Relaxed structures from a DFT study of a Si dangling bond (backed by two Ge and one O) near the interface of HfO2/SiO2 on Si0.75Ge0.25(001) strained to Si

They can include metastable forms and reference structures, such as a clean host or a free molecule. Learned potentials proposed many of the starting structures, and made any amorphous part.

A reaction's end (Ge22H6Hf33O131Si100), relaxed in r2SCAN:
292
Lattice="10.8885 0 0 0 10.8885 0 1.0626 -0.3853 38.1647" pbc="T T T"
O 2.835 2.739 0.079
O 8.253 8.159 0.119
Si 4.029 3.847 0.239
Si 3.929 9.304 0.212
Si 9.443 9.266 0.219
Si 1.571 1.742 0.327
Si 1.849 6.933 0.364
Si 7.18 6.974 0.391
Si 7.542 1.851 0.494
Si 9.158 3.612 0.505
H 5.529 0.031 0.675
Ge 2.78 0.026 1.518
Si 0.15 8.089 1.55
Si 8.486 0.054 1.645
Si 5.668 2.766 1.609
Ge 5.513 8.148 1.575
Si 3.018 5.445 1.679
Ge 0.051 2.739 1.779
Ge 8.267 5.399 1.753
Si 4.256 1.354 2.922
Ge 6.959 9.586 2.937
Ge 1.52 4.17 3.043
Si 9.738 6.775 3.019
Si 1.477 9.496 2.964
Si 6.882 4.084 3.142
Si 4.293 6.79 3.101
Si 9.739 1.28 3.186
Si 5.573 0.021 4.361
Ge 2.905 2.699 4.376
Si 8.315 2.703 4.433
Si 2.874 8.184 4.367
Ge 8.331 8.157 4.367
Si 0.161 5.487 4.459
Si 5.609 5.463 4.515
Si 0.226 10.821 4.473
Si 6.939 1.349 5.747
Si 1.555 1.339 5.817
Si 4.226 4.087 5.789
Si 9.696 4.077 5.797
Si 1.533 6.84 5.762
Si 6.991 6.816 5.839
Si 4.249 9.533 5.767
Si 9.697 9.508 5.777
Ge 8.319 -0.006 7.141
Ge 5.582 2.701 7.146
Si 2.935 0.021 7.176
Si 11.066 2.713 7.168
Ge 2.873 5.465 7.166
Si 8.371 5.46 7.18
Ge 11.03 8.135 7.172
Si 5.614 8.183 7.176
Si 9.702 1.356 8.534
Ge 6.965 4.103 8.547
Ge 1.534 9.549 8.549
Si 4.262 1.356 8.591
Si 1.511 4.09 8.555
Si 4.279 6.805 8.554
Si 9.69 6.786 8.605
Si 6.974 9.523 8.567
Si 5.66 0.016 9.94
Si 11.004 -0.012 9.917
Si 2.918 2.78 9.907
Si 8.329 8.172 9.949
Ge 8.328 2.688 9.957
Si 11.064 5.434 9.956
Si 5.6 5.455 9.951
Ge 2.926 8.16 9.964
Si 1.522 1.382 11.138
Si 9.672 4.1 11.294
Si 1.53 6.792 11.337
Si 6.954 6.815 11.295
Si 4.341 9.548 11.294
Si 6.972 1.33 11.405
Si 4.279 4.1 11.365
Si 9.665 9.531 11.36
Ge 2.928 0.093 12.516
Ge 11.029 2.647 12.554
Si 2.948 5.52 12.712
Ge 8.304 5.463 12.703
Si 11.067 8.169 12.69
Si 8.309 -0.036 12.808
Si 5.633 2.719 12.77
Ge 5.653 8.178 12.756
Ge 1.537 4.058 13.895
Si 1.617 9.583 13.887
Si 4.26 1.316 14.082
Si 9.743 1.306 14.076
Si 9.716 6.836 14.086
Si 6.957 4.088 14.172
Si 4.21 6.896 14.196
Ge 7.008 9.51 14.358
Si 2.619 2.491 15.241
Si 10.893 5.2 15.24
Si 0.522 0.166 15.314
Si 8.688 2.956 15.331
Si 3.233 8.756 15.362
Si 5.027 10.404 15.409
Si 5.815 5.746 15.458
Si 8.23 7.82 15.637
O 1.545 1.366 15.757
O 9.791 4.091 15.81
O 7.04 6.737 15.899
H 0.775 5.812 16.344
O 3.058 3.293 16.583
O 8.159 2.181 16.672
O 11.167 10.237 16.723
H 5.263 -0.051 16.817
O 2.452 8.637 16.835
O 5.095 5.4 16.882
O 8.881 8.059 17.133
Si 1.256 9.353 17.692
Si 2.588 3.367 18.128
O 6.471 3.55 18.059
Si 7.851 2.71 18.17
O 1.063 3.961 18.238
O 10.021 5.895 18.17
Si 5.305 4.647 18.287
Si 9.772 7.485 18.37
O 11.202 8.238 18.392
O 2.681 1.887 18.746
O 9.223 3.452 18.663
O 3.82 4.206 18.805
Si 10.498 4.476 18.814
O 1.946 10.252 18.849
O 7.44 1.496 19.131
O 5.94 5.576 19.455
Si 2.061 0.746 19.689
O 8.993 7.728 19.802
O 0.563 1.275 20.057
O 6.667 10.066 20.149
Si 7.53 0.543 20.418
O 10.731 4.724 20.385
O 9.126 0.254 20.603
O 2.925 0.562 21.039
Si 6.392 5.187 20.965
Si 10.387 1.029 21.221
O 7.837 4.53 21.234
Si 9.201 7.987 21.393
Hf 6.004 8.795 21.48
O 5.293 4.152 21.599
O 6.392 6.658 21.673
O 10.375 8.947 21.745
O 7.077 1.21 21.811
O 3.259 5.752 21.826
Hf 9.72 4.459 21.992
O 4.152 8.226 22.043
O 10.031 2.413 22.067
O 9.33 6.576 22.247
O 7.863 8.569 22.225
O 2.861 3.135 22.328
O 1.554 7.69 22.316
Si 3.897 4.36 22.353
O 11.04 0.274 22.502
Si 3.019 7.179 22.533
O 5.394 10.275 22.741
Hf 3.157 1.026 22.946
O 11.299 4.807 23.306
Hf 0.699 9.23 23.286
Hf 7.589 6.633 23.497
O 2.59 9.95 23.454
Hf 6.585 0.844 23.699
O 4.91 1.954 23.747
O 1.598 1.805 23.893
O 3.848 4.595 24.011
O 6.477 5.003 23.98
Hf 10.442 1.534 24.123
O 8.867 4.86 24.114
O 8.416 1.976 24.17
O 3.353 7.203 24.208
O 5.886 7.612 24.2
Hf 1.853 3.821 24.332
Hf 4.444 9.19 24.291
O 11.47 7.826 24.823
Hf 10.439 6.029 24.891
O 8.739 7.451 24.948
O 10.646 10.596 24.899
Hf 5.047 5.918 25.144
O 6.23 10.141 25.055
O 3.727 0.329 25.221
Hf 7.51 3.602 25.172
O 11.011 3.067 25.42
O 1.389 5.476 25.624
O 6.589 1.667 25.709
Hf 4.551 2.193 25.881
O 2.726 3.006 26.059
O 5.596 4.007 26.093
Hf 2.164 7.312 26.169
O 3.726 8.765 26.193
O 6.71 6.269 26.481
O 3.769 6.02 26.668
O 8.614 9.767 26.684
O 9.802 5.995 26.766
Hf 6.83 -0.248 26.919
Hf 8.311 7.583 26.943
O 1.469 0.769 27.012
O 1.295 9.116 27.031
Hf 10.534 10.413 26.952
O 8.008 3.755 27.062
Hf 3.033 10.468 27.067
O 9.939 1.446 27.193
Hf 0.955 2.711 27.317
O 4.704 0.886 27.515
O 6.506 8.813 27.72
Hf 6.523 4.914 28.051
O 1.952 6.897 28.23
O 9.988 7.946 28.178
O 7.28 1.129 28.353
O 10.406 3.911 28.354
Hf 8.891 2.494 28.531
O 2.256 3.794 28.478
O 4.917 3.667 28.62
Hf 3.394 5.474 28.652
O 8.038 6.17 28.703
Hf 9.972 5.854 28.908
O 5.239 6.389 29.006
O 2.791 9.71 29.031
O 10.637 10.331 29.038
Hf 0.849 8.509 29.14
Hf 5.614 1.879 29.366
O 0.951 1.865 29.504
O 7.314 3.467 29.558
Hf 5.782 8.327 29.551
O 5.424 10.476 29.825
O 3.746 1.5 30.057
O 11.083 6.939 30.276
O 9.303 1.887 30.425
Hf 2.381 2.97 30.354
O 2.927 5.122 30.542
O 7.401 8.202 30.526
Hf 10.921 0.492 30.741
Hf 3.62 10.357 30.685
O 9.556 4.679 30.871
O 0.945 9.358 31.049
O 4.422 8.462 31.061
O 5.864 2.511 31.397
Hf 7.948 3.245 31.546
O 1.969 0.845 31.761
O 1.071 3.692 31.794
Si 10.595 4.514 32.087
Si 7.728 8.404 32.095
O 3.514 3.377 32.231
O 7.092 4.932 32.215
Hf 11.178 7.877 32.309
O 9.897 0.09 32.423
O 9.187 7.84 32.364
O 2.41 7.219 32.455
O 7.478 9.95 32.468
Hf 2.528 5.182 32.614
Si 4.847 2.601 32.675
O 7.82 1.702 32.766
O 11.255 5.815 32.769
O 6.514 7.591 32.91
O 3.236 9.83 32.876
O 4.279 1.114 33.042
Si 8.425 0.247 33.07
O 4.744 5.94 33.087
Hf 4.082 7.945 33.119
Si 2.768 0.47 33.153
O 9.768 3.596 33.178
Si 6.395 5.936 33.235
O 5.45 3.319 34.011
O 11.202 8.745 34.093
O 1.932 0.775 34.462
O 2.476 5.201 34.574
O 7.212 5.837 34.643
O 8.29 0.082 34.693
Si 9.998 3.451 34.841
O 3.508 7.586 35.035
O 11.519 2.892 35.183
O 8.781 2.551 35.355
O 9.683 4.934 35.382
O 9.282 7.471 35.4
O 3.495 2.531 35.479
Si 5.121 2.795 35.541
Si 10.776 8.149 35.525
Si 1.958 1.963 35.578
Si 8.516 6.058 35.601
Si 2.474 6.43 35.62
Si 7.835 1.268 35.691
O 6.222 1.582 35.682
O 11.867 7.004 35.86
H 4.866 8.773 36.238
O 5.425 3.79 36.8
O 10.822 9.199 36.794
O 5.431 9.296 36.83
O 1.831 1.282 37.04
O 2.791 5.785 37.086
O 7.899 5.94 37.097
O 8.246 0.841 37.181
H 10.715 3.659 37.347
O 3.806 7.841 38.123
H 6.79 10.5 38.121

A reaction's end (Ge22H6Hf33O131Si100), relaxed in r2SCAN:
292
Lattice="10.8885 0 0 0 10.8885 0 1.0626 -0.3853 38.1647" pbc="T T T"
O 2.857 2.736 0.079
O 8.264 8.159 0.129
Si 4.042 3.856 0.23
Si 3.996 9.301 0.199
Si 9.459 9.265 0.211
Si 1.59 1.738 0.322
Si 1.912 6.98 0.313
Si 7.195 6.967 0.401
Si 7.542 1.846 0.483
Si 9.173 3.601 0.484
H 5.432 0.3 0.678
H 5.949 10.651 0.73
Ge 2.808 0.017 1.501
Si 0.199 8.108 1.519
Si 8.511 0.058 1.64
Si 5.687 2.789 1.612
Ge 5.54 8.136 1.604
Ge 8.3 5.392 1.744
Si 3.038 5.472 1.654
Ge 0.07 2.743 1.769
Si 4.273 1.361 2.913
Ge 6.996 9.58 2.95
Ge 1.541 4.186 3.021
Si 9.784 6.778 2.992
Si 1.504 9.504 2.957
Si 6.911 4.095 3.143
Si 4.308 6.784 3.111
Si 9.76 1.288 3.181
Si 5.596 0.026 4.351
Ge 2.923 2.711 4.361
Si 8.335 2.705 4.431
Si 0.188 5.492 4.449
Si 2.893 8.188 4.367
Ge 8.376 8.151 4.359
Si 5.633 5.464 4.518
Si 0.25 10.827 4.466
Si 6.958 1.35 5.743
Si 1.576 1.348 5.807
Si 4.246 4.088 5.785
Si 9.719 4.083 5.79
Si 1.554 6.843 5.76
Si 7.019 6.821 5.832
Si 4.271 9.539 5.761
Si 9.727 9.511 5.774
Ge 8.341 -0.006 7.135
Ge 5.6 2.7 7.143
Si 2.954 0.027 7.168
Si 11.086 2.717 7.162
Ge 2.894 5.467 7.162
Si 8.392 5.462 7.176
Ge 11.053 8.137 7.172
Si 5.637 8.188 7.168
Si 9.721 1.358 8.528
Ge 6.984 4.105 8.542
Si 4.301 6.808 8.547
Ge 1.556 9.554 8.544
Si 4.28 1.358 8.588
Si 1.53 4.092 8.55
Si 9.709 6.788 8.602
Si 6.995 9.526 8.562
Si 5.678 0.017 9.936
Si 11.023 -0.01 9.912
Si 2.935 2.781 9.903
Si 5.618 5.456 9.946
Si 8.346 8.173 9.946
Ge 8.345 2.688 9.953
Si 11.081 5.435 9.952
Ge 2.947 8.162 9.959
Si 1.539 1.384 11.136
Si 9.688 4.101 11.289
Si 1.547 6.793 11.331
Si 6.971 6.816 11.292
Si 4.359 9.55 11.291
Si 6.988 1.331 11.401
Si 4.295 4.102 11.361
Si 9.682 9.532 11.356
Ge 2.944 0.094 12.512
Ge 11.043 2.647 12.551
Si 2.963 5.521 12.708
Ge 8.32 5.462 12.699
Si 11.082 8.168 12.686
Si 8.323 -0.036 12.803
Si 5.647 2.72 12.767
Ge 5.668 8.178 12.753
Ge 1.55 4.059 13.892
Si 1.631 9.583 13.882
Si 4.273 1.318 14.081
Si 9.755 1.306 14.073
Si 9.73 6.836 14.084
Si 6.97 4.089 14.169
Si 4.223 6.898 14.192
Ge 7.021 9.51 14.355
Si 2.629 2.49 15.239
Si 10.906 5.199 15.24
Si 0.533 0.164 15.308
Si 8.698 2.955 15.33
Si 3.244 8.756 15.36
Si 5.04 10.404 15.406
Si 5.826 5.745 15.455
Si 8.241 7.82 15.633
O 1.557 1.363 15.75
O 9.803 4.089 15.808
O 7.051 6.737 15.894
H 0.786 5.81 16.345
O 3.06 3.291 16.584
O 8.165 2.18 16.669
O 11.174 10.233 16.714
H 5.278 -0.051 16.814
O 2.46 8.636 16.831
O 5.102 5.398 16.876
O 8.888 8.06 17.129
Si 1.262 9.35 17.688
Si 2.588 3.366 18.128
O 6.469 3.543 18.053
Si 7.851 2.706 18.168
O 1.062 3.96 18.237
O 10.024 5.894 18.166
Si 5.306 4.643 18.282
Si 9.776 7.483 18.368
O 11.208 8.236 18.388
O 2.679 1.887 18.749
O 9.221 3.452 18.66
O 3.82 4.207 18.801
Si 10.497 4.474 18.814
O 1.949 10.252 18.843
O 7.44 1.491 19.128
O 5.941 5.57 19.451
Si 2.058 0.744 19.689
O 8.995 7.726 19.798
O 0.557 1.267 20.053
O 6.659 10.063 20.146
Si 7.524 0.539 20.417
O 10.725 4.721 20.385
O 9.119 0.248 20.602
O 2.92 0.557 21.039
Si 6.384 5.181 20.964
Si 10.382 1.023 21.219
O 7.829 4.523 21.234
Si 9.193 7.982 21.391
Hf 5.995 8.791 21.477
O 5.282 4.148 21.595
O 6.382 6.653 21.67
O 10.365 8.944 21.745
O 7.068 1.205 21.809
O 3.248 5.747 21.823
Hf 9.713 4.454 21.991
O 4.143 8.221 22.039
O 10.024 2.408 22.063
O 9.32 6.571 22.244
O 7.854 8.564 22.22
O 2.851 3.13 22.325
O 1.545 7.685 22.313
Si 3.887 4.355 22.351
O 11.036 0.27 22.5
Si 3.01 7.175 22.53
O 5.387 10.269 22.74
Hf 3.146 1.022 22.948
O 11.289 4.803 23.306
Hf 0.689 9.224 23.286
Hf 7.579 6.628 23.495
O 2.581 9.944 23.452
Hf 6.576 0.839 23.699
O 4.9 1.948 23.746
O 1.588 1.802 23.892
O 3.837 4.59 24.009
O 6.467 4.998 23.978
Hf 10.432 1.529 24.121
O 8.856 4.854 24.112
O 8.405 1.971 24.168
O 3.343 7.198 24.206
O 5.876 7.607 24.199
Hf 1.843 3.817 24.332
Hf 4.434 9.184 24.289
O 11.458 7.819 24.821
Hf 10.427 6.023 24.892
O 8.726 7.444 24.948
O 10.634 10.591 24.896
Hf 5.036 5.913 25.142
O 6.217 10.136 25.056
O 3.714 0.325 25.22
Hf 7.499 3.596 25.172
O 10.998 3.062 25.418
O 1.377 5.47 25.624
O 6.578 1.661 25.708
Hf 4.54 2.187 25.881
O 2.715 3 26.057
O 5.584 4.002 26.09
Hf 2.152 7.307 26.168
O 3.713 8.76 26.191
O 6.696 6.263 26.482
O 3.756 6.014 26.665
O 8.599 9.76 26.683
O 9.788 5.986 26.767
Hf 6.814 -0.258 26.922
Hf 8.295 7.578 26.944
Hf 10.519 10.407 26.95
O 1.455 0.763 27.01
O 1.28 9.11 27.029
O 7.994 3.748 27.064
Hf 3.019 10.461 27.067
O 9.924 1.441 27.193
Hf 0.939 2.704 27.315
O 4.691 0.878 27.514
O 6.494 8.804 27.725
Hf 6.508 4.907 28.051
O 1.939 6.89 28.228
O 9.973 7.939 28.175
O 7.266 1.122 28.352
O 10.39 3.904 28.356
Hf 8.876 2.487 28.533
O 2.243 3.782 28.475
O 4.904 3.656 28.615
Hf 3.378 5.464 28.648
O 8.023 6.164 28.705
Hf 9.956 5.847 28.906
O 5.223 6.379 29.007
O 2.776 9.702 29.028
O 10.621 10.325 29.035
Hf 0.835 8.503 29.137
Hf 5.597 1.867 29.364
O 0.93 1.858 29.504
O 7.299 3.461 29.56
Hf 5.764 8.317 29.561
O 5.408 10.47 29.822
O 3.73 1.492 30.058
O 11.067 6.933 30.272
O 9.282 1.876 30.429
Hf 2.364 2.96 30.353
O 2.907 5.108 30.535
O 7.383 8.197 30.535
Hf 10.904 0.484 30.74
Hf 3.605 10.343 30.686
O 9.537 4.666 30.879
O 0.927 9.355 31.045
O 4.408 8.461 31.069
O 5.854 2.493 31.397
Hf 7.93 3.24 31.548
O 1.949 0.845 31.76
O 1.057 3.684 31.796
Si 10.581 4.504 32.092
Si 7.711 8.396 32.105
O 3.505 3.374 32.224
O 7.067 4.923 32.222
Hf 11.167 7.866 32.302
O 9.884 0.085 32.431
O 2.395 7.211 32.43
O 9.174 7.837 32.366
O 7.464 9.944 32.482
Hf 2.518 5.181 32.609
Si 4.832 2.592 32.67
O 7.81 1.702 32.783
O 11.237 5.81 32.764
O 6.501 7.582 32.921
O 3.207 9.828 32.875
O 4.26 1.109 33.043
Si 8.413 0.242 33.075
O 4.719 5.936 33.103
Si 2.747 0.469 33.151
O 9.758 3.589 33.191
Si 6.37 5.929 33.243
Hf 4.047 7.946 33.16
O 5.44 3.311 34.004
O 11.193 8.714 34.097
O 1.915 0.782 34.462
O 2.408 5.152 34.57
O 8.276 0.081 34.704
O 7.183 5.818 34.654
Si 9.991 3.456 34.851
O 3.386 7.55 34.994
O 11.505 2.89 35.199
O 8.783 2.549 35.39
O 9.659 4.937 35.387
O 9.235 7.479 35.399
O 3.486 2.532 35.481
Si 5.11 2.795 35.533
Si 10.744 8.127 35.524
Si 1.949 1.964 35.58
Si 8.487 6.056 35.605
Si 2.399 6.391 35.607
Si 7.826 1.277 35.692
O 6.206 1.572 35.673
O 11.787 6.945 35.88
O 5.432 3.788 36.789
O 10.811 9.192 36.781
O 5.63 9.35 36.885
H 6.382 9.947 36.858
O 1.838 1.28 37.043
O 2.769 5.782 37.077
O 7.889 5.941 37.11
O 8.169 0.808 37.192
H 10.738 3.671 37.338
O 3.906 7.843 37.996

A reaction's end (Ge22H6Hf33O131Si100), relaxed in r2SCAN:
292
Lattice="10.8885 0 0 0 10.8885 0 1.0626 -0.3853 38.1647" pbc="T T T"
O 2.832 2.757 0.088
O 8.293 8.135 0.134
Si 4.038 3.855 0.225
Si 9.466 9.263 0.204
Si 1.576 1.749 0.33
Si 1.97 7.04 0.299
Si 4.037 9.368 0.313
Si 7.191 6.976 0.401
Si 7.496 1.803 0.499
Si 9.132 3.573 0.495
Si 0.227 8.132 1.509
Si 8.506 0.047 1.64
Ge 2.802 0.057 1.551
Si 5.665 2.77 1.615
Si 3.056 5.498 1.641
Ge 5.58 8.172 1.641
Ge 8.287 5.388 1.738
Ge 0.054 2.753 1.773
Si 4.282 1.37 2.943
Ge 1.546 4.207 3.004
Si 9.792 6.786 2.97
Si 1.502 9.515 2.979
Ge 7.009 9.613 2.975
Si 6.901 4.088 3.14
Si 4.317 6.8 3.115
Si 9.754 1.29 3.181
Si 5.6 0.038 4.379
Ge 2.919 2.731 4.363
Si 8.332 2.71 4.432
Si 0.188 5.503 4.44
Si 2.897 8.195 4.376
Ge 8.388 8.156 4.355
Si 5.636 5.469 4.52
Si 0.244 10.84 4.478
Si 1.576 1.363 5.81
Si 6.962 1.365 5.76
Si 4.244 4.101 5.791
Si 9.721 4.092 5.785
Si 1.552 6.849 5.762
Si 7.027 6.827 5.83
Si 4.272 9.544 5.774
Si 9.727 9.516 5.782
Ge 8.342 0 7.143
Si 2.953 0.038 7.172
Ge 5.599 2.715 7.151
Si 11.085 2.729 7.165
Ge 2.892 5.477 7.167
Si 8.396 5.469 7.176
Ge 11.056 8.144 7.177
Si 5.643 8.191 7.172
Si 9.723 1.367 8.533
Ge 6.986 4.117 8.547
Ge 1.557 9.563 8.549
Si 4.28 1.367 8.593
Si 1.53 4.101 8.555
Si 4.303 6.816 8.551
Si 9.71 6.795 8.606
Si 6.995 9.532 8.568
Si 5.677 0.024 9.94
Si 11.024 -0.001 9.917
Si 2.935 2.789 9.908
Ge 8.345 2.697 9.956
Si 11.082 5.443 9.957
Si 5.619 5.465 9.951
Ge 2.949 8.171 9.962
Si 8.347 8.18 9.95
Si 1.54 1.392 11.14
Si 9.689 4.109 11.294
Si 1.548 6.801 11.334
Si 6.972 6.825 11.297
Si 4.36 9.557 11.296
Si 6.988 1.339 11.404
Si 4.296 4.109 11.365
Si 9.682 9.539 11.36
Ge 2.945 0.102 12.517
Ge 11.044 2.654 12.555
Si 2.963 5.528 12.712
Ge 8.32 5.469 12.703
Si 11.083 8.175 12.689
Si 8.323 -0.029 12.807
Si 5.648 2.726 12.77
Ge 5.669 8.185 12.758
Ge 1.551 4.066 13.895
Si 1.632 9.59 13.884
Si 4.274 1.325 14.086
Si 9.756 1.312 14.075
Si 9.731 6.843 14.087
Si 6.97 4.095 14.172
Si 4.223 6.904 14.196
Ge 7.022 9.517 14.36
Si 2.628 2.497 15.242
Si 10.907 5.206 15.243
Si 0.532 0.169 15.311
Si 8.698 2.961 15.332
Si 3.243 8.762 15.364
Si 5.04 10.411 15.411
Si 5.825 5.75 15.46
Si 8.241 7.826 15.637
O 1.556 1.369 15.752
O 9.804 4.095 15.808
O 7.05 6.743 15.894
H 0.788 5.816 16.348
O 3.058 3.299 16.586
O 8.165 2.184 16.668
O 11.173 10.236 16.715
H 5.278 -0.044 16.819
O 2.458 8.639 16.832
O 5.104 5.403 16.881
O 8.888 8.064 17.132
Si 1.26 9.354 17.69
Si 2.587 3.37 18.132
O 6.468 3.544 18.052
Si 7.851 2.708 18.168
O 1.061 3.964 18.24
O 10.024 5.896 18.167
Si 5.307 4.645 18.286
Si 9.775 7.485 18.372
O 11.206 8.239 18.389
O 2.68 1.889 18.747
O 9.22 3.455 18.659
O 3.82 4.21 18.803
Si 10.496 4.477 18.818
O 1.949 10.256 18.843
O 7.441 1.49 19.123
O 5.943 5.569 19.456
Si 2.059 0.747 19.69
O 8.992 7.725 19.8
O 0.559 1.273 20.053
O 6.664 10.06 20.142
Si 7.527 0.537 20.413
O 10.722 4.724 20.388
O 9.123 0.25 20.598
O 2.922 0.558 21.037
Si 6.384 5.179 20.97
Si 10.384 1.025 21.219
O 7.828 4.52 21.236
Si 9.191 7.981 21.394
Hf 5.997 8.79 21.474
O 5.282 4.146 21.598
O 6.383 6.651 21.674
O 10.365 8.943 21.743
O 7.071 1.205 21.803
O 3.249 5.743 21.824
Hf 9.711 4.454 21.997
O 4.146 8.217 22.041
O 10.025 2.408 22.064
O 9.317 6.571 22.246
O 7.854 8.565 22.223
O 2.848 3.128 22.326
O 1.547 7.684 22.308
Si 3.885 4.351 22.354
O 11.039 0.27 22.497
Si 3.01 7.171 22.529
O 5.388 10.268 22.733
Hf 3.142 1.02 22.949
O 11.288 4.803 23.308
Hf 0.689 9.22 23.284
O 2.579 9.941 23.448
Hf 7.578 6.628 23.501
Hf 6.574 0.841 23.693
O 4.898 1.948 23.738
O 1.586 1.801 23.896
O 3.837 4.586 24.012
O 6.468 4.997 23.983
Hf 10.43 1.529 24.122
O 8.856 4.852 24.114
O 8.403 1.972 24.166
O 3.344 7.192 24.203
O 5.876 7.604 24.205
Hf 1.84 3.816 24.336
Hf 4.435 9.182 24.284
O 11.456 7.813 24.817
Hf 10.424 6.018 24.902
O 10.626 10.587 24.889
O 8.724 7.438 24.958
O 6.221 10.137 25.044
Hf 5.036 5.91 25.148
O 3.715 0.323 25.21
Hf 7.496 3.595 25.177
O 10.995 3.062 25.42
O 1.377 5.467 25.628
O 6.575 1.661 25.702
Hf 4.536 2.189 25.874
O 2.711 2.999 26.062
O 5.58 3.998 26.094
Hf 2.155 7.304 26.165
O 3.71 8.761 26.181
O 6.695 6.258 26.495
O 3.76 6.013 26.669
O 8.597 9.746 26.69
O 9.783 5.979 26.776
Hf 6.815 -0.26 26.912
Hf 10.517 10.407 26.943
O 1.451 0.762 27.007
Hf 8.294 7.568 26.955
O 1.276 9.108 27.019
O 7.985 3.747 27.071
Hf 3.018 10.461 27.059
O 9.913 1.439 27.181
Hf 0.938 2.704 27.324
O 4.678 0.886 27.507
O 6.462 8.814 27.713
Hf 6.505 4.91 28.07
O 1.946 6.892 28.218
O 9.972 7.924 28.186
O 7.255 1.117 28.347
O 10.38 3.899 28.363
Hf 8.866 2.482 28.524
O 2.233 3.789 28.481
O 4.898 3.671 28.634
Hf 3.384 5.465 28.657
O 8.024 6.155 28.725
Hf 9.961 5.842 28.922
O 5.225 6.398 29.025
O 2.796 9.678 29.011
O 10.618 10.321 29.02
Hf 0.84 8.496 29.123
Hf 5.581 1.854 29.364
O 0.916 1.861 29.489
O 7.294 3.448 29.567
Hf 5.765 8.351 29.565
O 5.39 10.491 29.82
O 3.706 1.494 30.054
O 11.103 6.921 30.267
O 9.271 1.854 30.423
Hf 2.345 2.969 30.365
O 7.451 8.316 30.442
O 2.893 5.119 30.537
Hf 10.892 0.484 30.722
Hf 3.573 10.348 30.685
O 9.532 4.657 30.903
O 0.951 9.372 31.015
O 4.451 8.505 31.117
O 5.855 2.438 31.401
Hf 7.933 3.2 31.547
O 1.898 0.902 31.751
O 1.056 3.696 31.813
Si 7.78 8.371 32.022
Si 10.579 4.509 32.118
O 3.522 3.395 32.208
O 7.037 4.838 32.243
O 9.242 7.834 32.28
Hf 11.242 7.877 32.297
O 9.891 0.057 32.435
O 2.409 7.229 32.451
O 7.477 9.88 32.549
Hf 2.532 5.217 32.615
Si 4.818 2.568 32.659
O 7.818 1.662 32.792
O 11.238 5.818 32.783
O 6.594 7.495 32.763
O 3.075 9.825 32.812
O 4.213 1.091 33.022
Si 8.43 0.212 33.089
Si 2.687 0.469 33.131
O 4.727 5.98 33.134
O 9.754 3.582 33.214
Si 6.377 5.911 33.215
Hf 4.101 8.014 33.211
O 5.425 3.273 34.003
O 11.181 8.71 34.101
H 6.266 9.678 34.191
O 1.883 0.779 34.462
O 5.405 9.324 34.477
O 2.41 5.145 34.583
O 7.163 5.834 34.646
O 8.227 0.034 34.719
Si 9.962 3.431 34.872
O 3.337 7.576 35.013
O 11.482 2.881 35.229
O 8.771 2.49 35.403
O 9.606 4.903 35.422
O 9.215 7.47 35.389
H 5.345 9.367 35.442
O 3.467 2.516 35.49
Si 5.091 2.77 35.529
Si 10.728 8.111 35.517
Si 1.928 1.953 35.586
Si 8.459 6.052 35.606
Si 2.377 6.396 35.603
Si 7.79 1.233 35.718
O 6.171 1.531 35.675
O 11.75 6.914 35.883
O 5.432 3.764 36.781
O 10.802 9.184 36.772
O 1.834 1.258 37.05
O 2.787 5.832 37.081
O 7.843 5.978 37.111
O 8.113 0.764 37.221
H 10.691 3.623 37.342
H 5.745 9.559 37.253
O 4 7.886 37.973
